Relaxed crystal structures

LaLuSe3 (Pnma), relaxed in r2SCAN:
{"group": "Pnma", "cell": {"a": 7.678, "b": 10.297, "c": 6.959}, "sites": [["La", "4c", 0.1, 0.25, 0.4608], ["Lu", "4a", 0, 0, 0], ["Se", "4c", 0.4561, 0.25, 0.6379], ["Se", "8d", 0.1856, 0.5665, 0.675]]}

LaBiS3 (Pnma), relaxed in r2SCAN:
{"group": "Pnma", "cell": {"a": 11.637, "b": 4.028, "c": 10.813}, "sites": [["La", "4c", 0.6882, 0.75, 0.5024], ["Bi", "4c", 0.5232, 0.25, 0.1947], ["S", "4c", 0.6232, 0.75, 0.0502], ["S", "4c", 0.7202, 0.25, 0.3066], ["S", "4c", 0.4589, 0.75, 0.3725]]}

LaBiSe3 (Pnma), relaxed in r2SCAN:
{"group": "Pnma", "cell": {"a": 12.226, "b": 4.168, "c": 11.249}, "sites": [["La", "4c", 0.6887, 0.75, 0.5052], ["Bi", "4c", 0.5262, 0.25, 0.1959], ["Se", "4c", 0.6233, 0.75, 0.0468], ["Se", "4c", 0.7232, 0.25, 0.3075], ["Se", "4c", 0.461, 0.75, 0.3731]]}

LaBiS3 (P21/m), relaxed in r2SCAN:
{"group": "P2_1/m", "cell": {"a": 11.455, "b": 4.12, "c": 11.684, "beta": 106.68}, "sites": [["La", "2e", 0.4461, 0.25, 0.3094], ["La", "2e", 0.185, 0.75, 0.5047], ["Bi", "2e", 0.062, 0.25, 0.1676], ["Bi", "2e", 0.3462, 0.25, 0.9119], ["S", "2e", 0.3874, 0.25, 0.5453], ["S", "2e", 0.314, 0.75, 0.7569], ["S", "2e", 0.0931, 0.25, 0.9219], ["S", "2e", 0.0216, 0.25, 0.3839], ["S", "2e", 0.2481, 0.75, 0.2811], ["S", "2e", 0.4255, 0.75, 0.1046]]}

LaBiO3 (P21/c), relaxed in r2SCAN:
{"group": "P2_1/c", "cell": {"a": 5.937, "b": 8.478, "c": 7.299, "beta": 110.12}, "sites": [["Bi", "4e", 0.5263, 0.1827, 0.3546], ["La", "4e", 0.041, 0.0493, 0.77], ["O", "4e", 0.7865, 0.281, 0.7099], ["O", "4e", 0.243, 0.074, 0.112], ["O", "4e", 0.2776, 0.0263, 0.5456]]}
